Relaxed surfaces of AgPrTe2 (P-421m)

Miller indices refer to the conventional cell with roughly a = 7.3 Å, c = 4.9 Å. A slab's termination, or an adsorbate's site, needn't be the most stable one. Unless it was free, the lattice is the bulk crystal's, which may come from another functional.

A (101) slab (6 Ag, 6 Pr and 12 Te atoms), relaxed in r2SCAN+rVV10:
24
Lattice="7.2734 0 0 0 8.7205 0 0 0 26.2468" pbc="T T F"
Te 4.926 0.697 7.815
Te 6.111 5.04 7.939
Ag 6.863 2.529 8.8
Pr 3.744 3.403 8.975
Pr 7.051 7.752 9.312
Ag 3.774 8.284 10.128
Te 2.175 5.881 10.237
Te 1.567 1.491 10.382
Te 5.113 3.313 11.79
Ag 0.018 5.299 12.132
Te 5.868 7.839 12.135
Pr 3.701 5.829 12.982
Pr 0.064 1.753 13.265
Ag 3.655 2.283 14.115
Te 2.232 8.464 14.112
Te 1.476 4.269 14.457
Te 5.204 6.092 15.865
Te 5.812 1.702 16.01
Ag 0.137 8.019 16.119
Pr 3.414 8.552 16.934
Pr 0.108 4.18 17.271
Ag 3.226 5.053 17.447
Te 2.474 2.543 18.308
Te 1.289 6.886 18.432

A (100) slab (4 Ag, 4 Pr and 8 Te atoms), relaxed in r2SCAN+rVV10 with the first 6 atoms held:
16
Lattice="4.8108 0 0 0 7.2734 0 0 0 29.4234" pbc="T T F"
Ag 0 0 12.893
Pr 0.947 3.637 12.893
Te 3.441 2.16 14.37
Te 1.37 5.797 15.053
Pr 3.864 0 16.53
Ag 0 3.637 16.53
Te 1.08 5.862 7.518
Pr 3.513 7.094 9.078
Ag 0.643 4.238 9.639
Te 1.107 1.604 10.502
Te 3.429 5.247 11.495
Te 1.382 1.611 17.928
Te 3.704 5.241 18.922
Ag 4.168 0.601 19.785
Pr 1.298 3.457 20.346
Te 3.731 2.225 21.905

A (110) slab (6 Ag, 6 Pr and 12 Te atoms), relaxed in r2SCAN+rVV10:
24
Lattice="4.8108 0 0 0 10.2862 0 0 0 30.9892" pbc="T T F"
Te 3.639 7.559 8.028
Ag 3.675 9.97 9.228
Pr 1.222 7.723 9.993
Te 1.277 0.637 10.288
Pr 3.728 2.789 10.479
Te 1.315 4.679 10.478
Te 3.646 7.78 12.367
Ag 0.137 5.279 13.036
Ag 0.072 10.231 13.067
Te 3.608 2.532 13.447
Pr 1.118 2.557 15.495
Te 1.558 5.613 15.495
Pr 4.018 7.72 15.495
Te 1.566 9.806 15.495
Te 3.608 2.532 17.542
Ag 0.072 10.231 17.923
Ag 0.137 5.279 17.953
Te 3.646 7.78 18.622
Pr 3.728 2.789 20.511
Te 1.315 4.679 20.511
Te 1.277 0.637 20.701
Pr 1.222 7.723 20.996
Ag 3.675 9.97 21.761
Te 3.639 7.559 22.961

A (001) slab (6 Ag, 6 Pr and 12 Te atoms), relaxed in r2SCAN+rVV10:
24
Lattice="7.2734 0 0 0 7.2734 0 0 0 27.9209" pbc="T T F"
Te 5.713 2.076 7.71
Te 1.56 5.197 7.71
Pr 3.637 0 8.579
Ag 0 0 9.157
Ag 3.637 3.637 9.157
Pr 0 3.637 9.897
Te 2.105 1.532 10.649
Te 5.168 5.742 10.649
Te 5.779 2.142 12.531
Te 1.494 5.131 12.531
Pr 3.637 0 13.143
Ag 0 0 13.96
Ag 3.637 3.637 13.96
Pr 0 3.637 14.778
Te 2.142 1.494 15.39
Te 5.131 5.779 15.39
Te 5.742 2.105 17.272
Te 1.532 5.168 17.272
Pr 3.637 0 18.024
Ag 0 0 18.764
Ag 3.637 3.637 18.764
Pr 0 3.637 19.342
Te 2.076 1.56 20.211
Te 5.197 5.713 20.211

A (102) slab (10 Ag, 10 Pr and 20 Te atoms), relaxed in r2SCAN+rVV10:
40
Lattice="7.2734 0 0 0 15.3217 0 0 0 27.5104" pbc="T T F"
Te 5.045 14.889 7.941
Te 6.156 3.844 9.029
Te 2.025 10.908 9.038
Ag 6.957 1.228 9.326
Pr 7.234 13.151 9.261
Pr 3.863 1.961 9.647
Ag 3.651 13.193 9.803
Te 5.106 8.101 9.912
Te 1.647 15.215 10.724
Ag 7.252 9.848 10.88
Pr 7.077 6.106 11.112
Te 2.232 4.119 11.37
Pr 3.536 10.109 11.659
Te 5.73 12.322 11.719
Ag 3.689 6.622 11.971
Te 5.161 1.19 12.401
Te 1.405 8.244 12.846
Ag 0.05 3.103 13.153
Pr 0.008 14.531 13.494
Te 2.172 12.366 13.695
Te 5.809 5.545 13.816
Pr 3.645 3.38 14.017
Ag 3.687 14.808 14.357
Te 5.041 9.667 14.665
Te 1.524 1.4 15.109
Ag 0.052 11.289 15.54
Te 2.093 5.589 15.791
Pr 7.172 7.802 15.852
Te 5.868 13.792 16.14
Pr 3.44 11.805 16.398
Ag 3.615 8.063 16.63
Te 5.284 2.696 16.786
Te 1.47 9.81 17.598
Ag 0.014 4.719 17.707
Pr 0.226 0.628 17.863
Ag 3.321 1.362 18.184
Pr 3.597 4.76 18.249
Te 5.662 7.003 18.472
Te 2.519 14.067 18.481
Te 1.409 3.022 19.57

A (211) slab (8 Ag, 8 Pr and 16 Te atoms), relaxed in r2SCAN+rVV10 with the first 16 atoms held:
32
Lattice="8.7205 0 0 3.4125 10.8307 0 0 0 25.2444" pbc="T T F"
Te 1.425 2.755 10.475
Ag 6.446 4.991 10.508
Te 5.97 2.09 10.794
Pr 8.577 0.161 11.038
Pr 10.002 5.892 11.324
Te 5.779 9.171 11.382
Ag 3.412 1.062 11.855
Te 9.955 8.919 12.075
Te 7.492 5.728 13.169
Ag 3.792 7.964 13.202
Te 3.316 5.063 13.489
Pr 5.923 3.134 13.733
Pr 7.348 8.865 14.019
Te 8.433 1.314 14.076
Ag 9.479 4.035 14.55
Te 3.889 1.061 14.77
Te 4.093 0.02 7.526
Te 11.736 9.799 8.134
Ag 1.607 0.779 8.391
Pr 5.828 8.293 8.441
Te 8.283 6.32 8.664
Pr 3.974 2.912 8.782
Ag 9.206 8.926 9.248
Te 3.958 5.916 9.33
Ag 9.951 10.44 15.185
Te 4.77 8.653 15.887
Ag 6.906 6.603 16.349
Te 9.366 7.987 16.309
Pr 3.273 5.863 16.405
Pr 1.41 0.983 16.503
Te 5.781 4.158 16.784
Te 9.874 3.841 17.394

A (221) slab (10 Ag, 10 Pr and 20 Te atoms), relaxed in r2SCAN+rVV10 with the first 12 atoms held:
40
Lattice="10.2862 0 0 5.1431 10.91 0 0 0 26.349" pbc="T T F"
Pr 7.715 1.441 11.566
Te 4.66 1.814 11.765
Te 10.769 1.814 11.765
Te 12.858 9.324 12.316
Pr 2.572 4.013 12.941
Te 7.715 8.868 13.168
Ag 5.143 10.304 13.388
Ag 10.286 10.304 13.388
Pr 7.715 5.684 13.834
Te 4.66 6.057 14.033
Te 10.769 6.057 14.033
Te 7.715 2.656 14.584
Te 2.572 0.805 7.682
Te 7.715 0.482 8.532
Pr 7.715 6.548 8.626
Ag 5.024 1.212 8.989
Ag 10.405 1.212 8.989
Pr 12.858 8.284 9.48
Te 5.641 8.41 9.514
Te 9.788 8.41 9.514
Te 2.572 5.166 9.954
Pr 7.715 10.733 10.558
Te 7.715 4.617 10.841
Ag 5.031 6.081 11.129
Ag 10.399 6.081 11.129
Te 2.572 2.095 15.337
Pr 12.858 8.261 15.271
Ag 5.204 3.608 15.654
Ag 10.225 3.608 15.654
Pr 7.715 9.737 16.028
Te 10.737 10.398 16.226
Te 14.979 10.398 16.226
Te 7.715 6.748 16.977
Ag 5.156 7.734 17.208
Ag 10.273 7.734 17.208
Pr 7.715 1.706 17.441
Pr 2.572 4.085 17.686
Te 12.858 7.118 18.195
Te 5.393 3.349 18.497
Te 10.037 3.349 18.497

A (311) slab (10 Ag, 10 Pr and 20 Te atoms), relaxed in r2SCAN+rVV10 with the first 16 atoms held:
40
Lattice="8.7205 0 0 0.7585 14.0644 0 0 0 25.9923" pbc="T T F"
Pr 3.269 12.696 11.301
Ag 6.446 6.705 11.93
Ag 6.825 13.737 11.93
Te 5.779 10.976 11.987
Te 1.425 4.505 12.326
Pr 1.281 7.746 12.559
Te 1.235 10.861 12.716
Te 5.97 3.913 12.767
Pr 8.577 2.066 13.376
Ag 3.412 3.107 14.005
Ag 3.792 10.139 14.005
Te 2.366 0.346 14.062
Te 7.492 7.939 14.401
Pr 7.348 11.18 14.634
Te 6.543 0.231 14.791
Te 3.316 7.347 14.842
Te 7.473 11.932 7.827
Te 6.47 4.046 8.23
Pr 6.683 0.978 8.615
Ag 5.017 12.834 8.591
Te 3.013 10.986 8.679
Pr 5.804 9.556 9.241
Ag 9.125 10.429 9.754
Te 8.291 7.717 9.867
Te 4.102 1.088 10.216
Pr 4.214 4.387 10.396
Ag 7.864 4.52 10.575
Te 3.957 7.434 10.673
Te 8.593 0.347 10.778
Ag 0.787 5.926 15.255
Ag 2.03 11.904 15.358
Pr 5.981 5.483 15.852
Te 8.392 3.643 16.216
Pr 4.084 0.64 16.46
Te 4.751 11.409 16.498
Te 3.701 3.568 16.77
Ag 6.972 8.934 17.126
Te 9.136 10.7 17.326
Pr 3.156 8.967 17.357
Te 5.407 7.216 18.504
